Relaxed point defects in Y4C7 (P21/c)

Each is one defect in a periodic cell, named by the atoms that it adds and removes. Nearby atoms may have rearranged, and its site needn't be the most stable one. Unless it was free, the lattice is the bulk crystal's, which may come from another functional.

One interstitial Mn atom (C70MnY40, charge +3, atomic moments summing to 2.2 μB), relaxed in r2SCAN:
111
Lattice="-9.0584 0 6.2596 -9.5025 0 -6.2638 0 -13.7101 0" pbc="T T T"
Y -9.566 -11.456 -5.257
Y -8.543 -7.625 -4.759
Y -11.277 -0.747 -4.701
Y -7.655 -0.734 -4.695
Y -10.288 -4.648 -4.169
Y -6.611 -4.618 -4.106
C -12.172 -9.842 -3.618
C -8.465 -9.819 -3.605
C -7.517 -12.274 -3.454
C -11.206 -12.29 -3.407
C -11.649 -11.037 -3.42
C -7.942 -11.015 -3.427
C -14.035 -6.865 -3.113
C -10.336 -6.852 -3.11
C -6.633 -6.841 -3.12
C -12.764 -2.701 -2.897
C -8.958 -2.661 -2.884
C -9.344 -1.386 -2.897
C -5.305 -2.697 -2.838
C -13.101 -1.418 -2.835
C -5.723 -1.434 -2.811
C -12.247 -3.903 -2.708
C -8.55 -3.882 -2.61
C -4.807 -3.901 -2.642
Y -14.087 -9.094 -2.099
Y -10.403 -9.113 -2.118
Y -6.691 -9.088 -2.111
Y -13.128 -12.924 -1.703
Y -9.269 -12.929 -1.676
Y -5.615 -12.919 -1.642
Y -15.843 -6.099 -1.502
Y -12.138 -6.113 -1.534
Y -8.424 -6.116 -1.497
Y -4.717 -6.104 -1.457
Y -10.986 -2.288 -1.33
Y -14.764 -2.278 -1.017
Y -7.348 -2.217 -1.026
Y -3.649 -2.243 -1.046
C -12.92 -10.782 -0.472
C -9.293 -10.775 -0.478
C -1.843 -10.771 -0.5
C -16.712 -10.721 -0.494
C -5.533 -10.737 -0.5
C -12.451 -9.562 -0.272
C -8.795 -9.567 -0.289
C -1.334 -9.57 -0.296
C -16.191 -9.523 -0.298
C -5.047 -9.529 -0.286
C -15.747 -8.275 -0.284
C -12.089 -8.284 -0.306
C -8.363 -8.311 -0.289
C -4.638 -8.271 -0.279
C -0.912 -8.315 -0.281
C -14.865 -13.676 -0.034
C -7.375 -13.665 -0.048
C -3.676 -0.01 -0.043
C -17.629 -5.427 0.333
C -10.219 -5.397 0.338
C -6.555 -5.4 0.326
C -2.807 -5.426 0.317
C -13.895 -5.265 0.306
C -17.226 -4.163 0.286
C -2.389 -4.165 0.273
C -13.37 -4.052 0.341
C -9.886 -4.128 0.35
C -6.121 -4.144 0.289
C -11.08 -0.264 0.25
C -16.709 -2.958 0.449
C -1.862 -2.964 0.431
C -5.573 -2.953 0.452
C -12.78 -2.873 0.548
C -9.422 -2.876 0.527
Y -11.165 -11.561 1.037
Y -3.744 -11.463 0.981
Y -14.938 -11.389 0.984
Y -7.43 -11.39 0.972
Mn -11.113 -2.021 1.348
Y -10.198 -7.657 1.513
Y -13.899 -7.602 1.522
Y -6.477 -7.625 1.516
Y -2.759 -7.635 1.501
Y -5.395 -0.764 1.619
Y -13.288 -0.566 1.646
Y -8.86 -0.628 1.68
Y -4.512 -4.664 2.094
Y -11.963 -4.732 2.224
Y -8.215 -4.667 2.151
C -13.846 -9.777 2.638
C -10.13 -9.828 2.644
C -6.368 -9.823 2.659
C -5.398 -12.27 2.818
C -12.88 -12.217 2.827
C -9.084 -12.234 2.823
C -13.319 -10.965 2.822
C -9.565 -10.999 2.83
C -5.837 -11.016 2.833
C -11.987 -6.909 3.155
C -8.238 -6.862 3.151
C -10.619 -2.809 3.317
C -10.922 -1.466 3.284
C -6.883 -2.688 3.414
C -7.239 -1.408 3.449
C -6.415 -3.903 3.609
C -10.13 -3.982 3.687
Y -8.318 -9.118 4.142
Y -12.05 -9.128 4.168
Y -10.952 -12.945 4.598
Y -7.252 -12.92 4.62
Y -10.034 -6.139 4.802
Y -8.992 -2.244 5.191
C -9.049 -0.004 6.238

One interstitial Mn atom (C70MnY40, charge +1, atomic moments summing to 1.9 μB), loosely relaxed in r2SCAN:
111
Lattice="-9.0584 0 6.2596 -9.5025 0 -6.2638 0 -13.7101 0" pbc="T T T"
Y -9.548 -11.471 -5.271
Y -8.564 -7.612 -4.758
Y -7.561 -0.751 -4.665
Y -11.265 -0.745 -4.671
Y -10.289 -4.623 -4.153
Y -6.585 -4.623 -4.117
C -12.174 -9.812 -3.611
C -8.471 -9.815 -3.616
C -7.499 -12.263 -3.468
C -11.216 -12.264 -3.444
C -11.648 -11.008 -3.431
C -7.935 -11.008 -3.444
C -6.63 -6.864 -3.134
C -10.342 -6.85 -3.124
C -12.72 -2.685 -2.872
C -8.979 -2.67 -2.876
C -9.365 -1.398 -2.883
C -5.284 -2.705 -2.839
C -13.104 -1.414 -2.838
C -5.68 -1.436 -2.846
C -12.221 -3.89 -2.677
C -8.518 -3.884 -2.649
C -4.814 -3.918 -2.621
Y -14.103 -9.074 -2.12
Y -10.398 -9.087 -2.125
Y -6.697 -9.096 -2.12
Y -13.081 -12.94 -1.668
Y -9.302 -12.915 -1.685
Y -5.617 -12.937 -1.667
Y -15.846 -6.077 -1.502
Y -12.126 -6.075 -1.49
Y -8.417 -6.09 -1.498
Y -4.717 -6.109 -1.452
Y -11.017 -2.189 -1.161
Y -14.734 -2.284 -1
Y -7.343 -2.219 -1.047
Y -3.709 -2.208 -0.97
C -12.957 -10.759 -0.496
C -16.686 -10.738 -0.494
C -9.274 -10.742 -0.493
C -5.537 -10.746 -0.508
C -1.839 -10.749 -0.471
C -16.182 -9.535 -0.299
C -12.472 -9.547 -0.3
C -8.77 -9.538 -0.3
C -5.055 -9.538 -0.291
C -1.332 -9.543 -0.284
C -15.774 -8.271 -0.308
C -12.079 -8.279 -0.311
C -8.345 -8.282 -0.301
C -4.646 -8.28 -0.279
C -0.919 -8.285 -0.299
C -7.379 -13.663 -0.057
C -3.689 -13.695 0.003
C -11.058 -0.053 0.03
C -14.822 -0.008 -0.036
C -10.25 -5.46 0.302
C -17.658 -5.406 0.31
C -6.533 -5.406 0.326
C -2.814 -5.412 0.315
C -13.937 -5.32 0.309
C -17.222 -4.153 0.287
C -9.858 -4.197 0.267
C -2.385 -4.154 0.274
C -13.411 -4.094 0.326
C -6.12 -4.145 0.307
C -9.3 -2.979 0.405
C -1.843 -2.962 0.431
C -16.685 -2.959 0.458
C -12.784 -2.94 0.533
C -5.603 -2.945 0.492
Y -14.897 -11.474 0.975
Y -11.175 -11.47 1.001
Y -3.759 -11.454 1.003
Y -7.44 -11.415 0.967
Y -13.939 -7.646 1.486
Y -10.175 -7.645 1.513
Y -6.476 -7.599 1.515
Y -2.767 -7.61 1.51
Y -12.959 -0.677 1.622
Y -5.459 -0.738 1.63
Y -9.038 -0.626 1.562
Mn -10.802 -2.584 1.735
Y -8.23 -4.613 2.118
Y -4.501 -4.63 2.118
Y -12.036 -4.849 2.165
C -13.84 -9.797 2.631
C -6.379 -9.807 2.648
C -10.107 -9.822 2.654
C -9.115 -12.254 2.809
C -5.425 -12.259 2.816
C -12.849 -12.23 2.811
C -13.302 -10.984 2.811
C -9.563 -11.008 2.831
C -5.856 -11.004 2.831
C -8.267 -6.854 3.139
C -4.553 -6.848 3.134
C -11.959 -6.94 3.215
C -6.9 -2.676 3.418
C -11.178 -1.402 3.416
C -7.315 -1.415 3.407
C -10.178 -3.861 3.474
C -6.415 -3.886 3.614
C -10.792 -2.679 3.625
Y -8.313 -9.091 4.145
Y -12.049 -9.141 4.166
Y -10.973 -12.921 4.624
Y -7.25 -12.947 4.612
Y -10.066 -6.112 4.76
Y -8.954 -2.221 5.232
C -9.035 -0.007 6.225

One interstitial Mn atom (C70MnY40, atomic moments summing to 1.2 μB), loosely relaxed in r2SCAN:
111
Lattice="-9.0584 0 6.2596 -9.5025 0 -6.2638 0 -13.7101 0" pbc="T T T"
C -9.503 -13.697 -6.25
Y -9.564 -11.417 -5.406
Y -8.549 -7.602 -4.75
Y -11.374 -0.76 -4.708
Y -7.508 -0.785 -4.69
Y -10.275 -4.604 -4.135
Y -6.568 -4.629 -4.11
C -11.44 -12.26 -3.659
C -7.399 -12.262 -3.566
C -8.537 -9.88 -3.606
C -12.167 -9.745 -3.598
C -11.707 -10.966 -3.487
C -7.9 -11.028 -3.527
C -6.625 -6.875 -3.126
C -14.025 -6.817 -3.118
C -10.322 -6.847 -3.111
C -8.981 -2.7 -2.871
C -9.407 -1.439 -2.93
C -12.679 -2.671 -2.824
C -5.299 -2.694 -2.831
C -13.073 -1.398 -2.79
C -5.712 -1.43 -2.798
C -4.768 -3.89 -2.655
C -12.187 -3.876 -2.641
C -8.483 -3.898 -2.622
Y -9.47 -12.799 -2.451
Y -6.685 -9.108 -2.131
Y -14.05 -9.008 -2.063
Y -10.382 -9.03 -2.079
Y -13.1 -12.908 -1.689
Y -5.695 -12.937 -1.609
Y -15.803 -6.074 -1.479
Y -8.397 -6.126 -1.486
Y -4.691 -6.101 -1.49
Y -12.104 -6.041 -1.474
Y -14.745 -2.244 -1.022
Y -7.456 -2.171 -0.978
Y -3.732 -2.231 -0.987
Y -11.013 -2.136 -1.013
C -9.22 -11.039 -0.45
C -12.911 -10.754 -0.497
C -16.661 -10.739 -0.486
C -5.625 -10.748 -0.46
C -1.904 -10.719 -0.504
C -8.449 -8.479 -0.364
C -8.794 -9.783 -0.318
C -5.088 -9.552 -0.291
C -16.167 -9.534 -0.274
C -12.429 -9.542 -0.291
C -1.367 -9.528 -0.309
C -15.763 -8.27 -0.273
C -12.064 -8.264 -0.299
C -4.65 -8.299 -0.319
C -0.91 -8.283 -0.296
Mn -9.102 -13.01 -0.142
C -3.785 -13.704 -0.011
C -14.789 -0.001 -0.031
C -10.967 -13.688 0.146
C -7.428 -0.011 0.173
C -17.657 -5.423 0.324
C -13.918 -5.382 0.345
C -6.493 -5.447 0.335
C -2.802 -5.425 0.309
C -17.215 -4.172 0.3
C -9.806 -4.164 0.314
C -6.137 -4.166 0.296
C -2.399 -4.162 0.284
C -13.484 -4.125 0.309
C -10.185 -5.437 0.351
C -16.682 -2.978 0.473
C -9.303 -2.96 0.511
C -1.906 -2.954 0.471
C -12.94 -2.933 0.47
C -5.662 -2.947 0.489
Y -14.837 -11.477 0.957
Y -3.805 -11.459 0.999
Y -11.22 -11.424 1.091
Y -7.443 -11.324 1.23
Y -13.874 -7.589 1.508
Y -10.146 -7.628 1.502
Y -6.412 -7.619 1.542
Y -2.751 -7.589 1.506
Y -12.898 -0.752 1.636
Y -5.492 -0.764 1.681
Y -9.223 -0.902 1.957
Y -11.886 -4.614 2.122
Y -8.177 -4.648 2.111
Y -4.473 -4.603 2.108
C -13.791 -9.808 2.645
C -10.047 -9.819 2.662
C -6.303 -9.773 2.739
C -12.899 -12.282 2.841
C -5.47 -12.267 2.837
C -13.298 -11.013 2.855
C -9.566 -11.027 2.926
C -5.785 -10.978 2.937
C -9.137 -12.279 2.977
C -11.951 -6.847 3.142
C -8.228 -6.848 3.138
C -10.65 -2.699 3.485
C -6.903 -2.705 3.46
C -11.094 -1.444 3.535
C -7.303 -1.439 3.523
C -10.085 -3.879 3.621
C -6.39 -3.904 3.611
Y -12.015 -9.061 4.129
Y -8.274 -9.058 4.163
Y -11.047 -12.946 4.637
Y -7.256 -12.965 4.654
Y -10.021 -6.087 4.762
Y -9.012 -2.251 5.309

One interstitial Mn atom (C140MnY80, charge +2, atomic moments summing to 4.5 μB), relaxed in r2SCAN:
221
Lattice="7.8684 0 12.525 5.3462 -13.7101 -6.2604 5.3462 13.7101 -6.2604" pbc="T T T"
C 8.969 1.445 -9.686
C 8.59 2.711 -9.615
C 10.772 -1.44 -9.093
C 8.002 -3.947 -8.926
Y 9.846 4.664 -8.363
Y 10.847 0.759 -7.913
Y 8.092 -6.132 -7.754
Y 7.152 0.735 -7.844
Y 8.092 7.628 -7.747
Y 9.112 -2.252 -7.272
C 10.909 2.977 -6.751
C 7.188 2.959 -6.736
C 8.148 -8.304 -6.556
C 7.717 4.154 -6.55
C 11.439 4.169 -6.552
C 8.148 5.41 -6.56
C 7.717 -9.557 -6.55
C 9.045 -0.007 -6.272
C 12.767 -0.003 -6.304
C 6.252 -5.422 -5.962
C 9.963 -5.43 -5.953
C 10.396 -4.178 -5.973
C 6.245 8.287 -5.963
C 6.671 9.544 -5.973
C 6.706 -4.179 -5.945
C 10.918 -2.979 -5.797
C 7.189 10.743 -5.788
C 7.224 -2.979 -5.749
Y 12.724 2.246 -5.358
Y 5.314 -11.474 -5.258
Y 5.274 2.223 -5.252
Y 8.993 2.235 -5.266
Y 10.042 -7.613 -4.756
Y 6.31 6.093 -4.773
Y 10.026 6.113 -4.759
Y 6.338 -7.604 -4.748
Y 10.94 -0.771 -4.697
Y 14.711 -0.787 -4.68
Y 7.271 -0.768 -4.602
Y 4.574 9.074 -4.157
Y 4.61 -4.601 -4.124
Y 8.338 -4.598 -4.111
Y 12.025 -4.607 -4.135
Y 8.293 9.099 -4.141
C 6.404 -9.814 -3.6
C 10.973 1.441 -3.578
C 6.366 3.884 -3.62
C 10.089 3.914 -3.601
C 14.801 1.426 -3.52
C 10.604 2.717 -3.47
C 14.34 2.675 -3.476
C 7.326 -12.279 -3.447
C 6.915 -11.016 -3.419
C 3.611 1.418 -3.432
C 7.316 1.433 -3.447
C 3.182 2.672 -3.418
C 6.89 2.688 -3.432
C 4.532 -6.843 -3.132
C 8.252 -6.846 -3.122
C 4.522 6.838 -3.138
C 11.954 6.84 -3.117
C 8.238 6.865 -3.132
C 13.298 -2.671 -2.854
C 12.862 -1.412 -2.873
C 5.876 -2.694 -2.823
C 9.604 -2.675 -2.812
C 5.428 -1.446 -2.824
C 9.151 -1.426 -2.819
C 5.846 11.012 -2.85
C 13.819 -3.863 -2.656
C 6.363 9.811 -2.667
C 10.094 9.808 -2.657
C 2.68 -3.895 -2.649
C 6.407 -3.888 -2.641
C 10.135 -3.867 -2.626
Y 8.132 4.633 -2.16
Y 8.197 -9.078 -2.126
Y 12.833 0.885 -2.148
Y 4.454 4.602 -2.13
Y 11.88 4.657 -2.105
Y 1.79 0.744 -1.625
Y 5.487 0.756 -1.628
Y 9.173 0.791 -1.634
Y 16.641 0.762 -1.617
Y 6.476 -6.076 -1.488
Y 10.184 -6.083 -1.492
Y 6.438 7.615 -1.508
Y 10.148 7.623 -1.5
Y 3.771 -2.245 -0.997
Y 7.502 -2.234 -0.994
Y 14.846 -2.154 -0.969
Y 11.225 -2.125 -0.99
Y 7.481 11.455 -1.029
C 9.301 -10.752 -0.499
C 1.855 2.954 -0.477
C 5.543 2.968 -0.484
C 9.17 3.007 -0.523
C 12.933 2.78 -0.426
C 9.813 -9.552 -0.3
C 6.528 -8.287 -0.298
C 10.232 -8.294 -0.303
C 13.458 3.995 -0.289
C 6.068 4.166 -0.301
C 9.731 4.188 -0.341
C 13.903 5.248 -0.302
C 6.504 5.418 -0.311
C 10.252 5.402 -0.268
C 11.062 0.111 -0.054
C 3.7 -0.007 -0.002
C 7.415 0.007 0.004
C 18.53 0.002 0.005
C 14.808 0.022 0.127
C 12.056 -5.464 0.334
C 4.618 -5.419 0.305
C 8.355 -5.401 0.331
C 5.053 -4.166 0.295
C 12.453 -4.205 0.292
C 8.787 -4.145 0.31
C 8.332 8.277 0.309
C 12.057 8.258 0.312
C 8.762 9.53 0.283
Mn 12.913 0.789 0.441
C 5.577 -2.97 0.477
C 12.977 -3.007 0.472
C 16.648 -2.953 0.477
C 9.313 -2.947 0.487
C 9.283 10.73 0.454
Y 11.094 -11.495 0.964
Y 3.643 2.239 1.009
Y 7.303 2.251 1.01
Y 14.943 2.417 1.058
Y 10.836 2.471 1.108
Y 12.104 -7.653 1.496
Y 8.39 -7.607 1.501
Y 8.405 6.098 1.503
Y 12.136 6.095 1.532
Y 1.921 -0.767 1.629
Y 5.631 -0.765 1.624
Y 9.346 -0.726 1.628
Y 16.784 -0.745 1.653
Y 14.102 -4.743 2.097
Y 6.676 -4.599 2.132
Y 10.391 -4.619 2.136
Y 13.16 -1.209 2.063
Y 10.391 9.098 2.118
C 12.159 -9.845 2.647
C 13.055 1.315 2.639
C 8.497 3.888 2.634
C 8.418 -9.857 2.672
C 12.219 3.83 2.686
C 4.771 3.886 2.654
C 15.939 3.914 2.714
C 12.677 -11.044 2.837
C 5.691 1.42 2.824
C 12.699 2.597 2.776
C 5.274 2.681 2.842
C 9.371 1.417 2.869
C 8.94 2.671 2.877
C 10.315 -6.874 3.146
C 14.027 -6.895 3.132
C 14.033 6.847 3.123
C 6.621 6.861 3.141
C 10.33 6.851 3.136
C 4.231 -2.703 3.413
C 7.964 -2.721 3.433
C 3.797 -1.451 3.416
C 7.522 -1.471 3.421
C 11.637 11.019 3.443
C 11.624 -2.713 3.508
C 15.367 -2.748 3.463
C 11.155 -1.47 3.512
C 11.206 12.275 3.47
C 8.476 -3.922 3.631
C 12.251 -3.867 3.594
C 15.011 -1.467 3.579
C 12.175 9.826 3.607
Y 10.264 -9.106 4.12
Y 13.962 -9.14 4.137
Y 6.555 4.625 4.136
Y 10.269 4.622 4.155
Y 13.981 4.63 4.152
Y 3.871 0.744 4.599
Y 7.576 0.732 4.637
Y 11.281 0.742 4.659
Y 8.529 -6.12 4.764
Y 12.256 -6.119 4.766
Y 8.545 7.616 4.753
Y 12.243 7.616 4.762
Y 5.856 -2.263 5.243
Y 9.529 -2.246 5.309
Y 13.25 11.467 5.269
Y 13.269 -2.284 5.372
C 11.4 -10.747 5.765
C 7.66 2.951 5.765
C 11.353 2.953 5.795
C 8.596 5.409 5.947
C 12.303 5.408 5.945
C 11.894 -9.536 5.966
C 12.308 -8.282 5.961
C 8.175 4.151 5.955
C 11.878 4.15 5.973
C 5.794 -0.023 6.245
C 9.494 -0.017 6.282
C 13.199 -0.014 6.269
C 10.81 9.547 6.547
C 10.404 -5.447 6.558
C 7.122 -4.191 6.562
C 10.829 -4.192 6.563
C 10.431 8.272 6.573
C 7.618 -2.984 6.756
C 11.335 -2.989 6.764
Y 9.431 2.229 7.276
Y 10.516 -7.595 7.802
Y 10.493 6.062 7.756
Y 7.697 -0.779 7.912
Y 11.404 -0.767 7.919
Y 8.753 -4.613 8.392
C 10.53 3.87 8.92
C 7.77 1.417 9.103
C 10.017 -2.7 9.699
C 9.575 -1.45 9.709
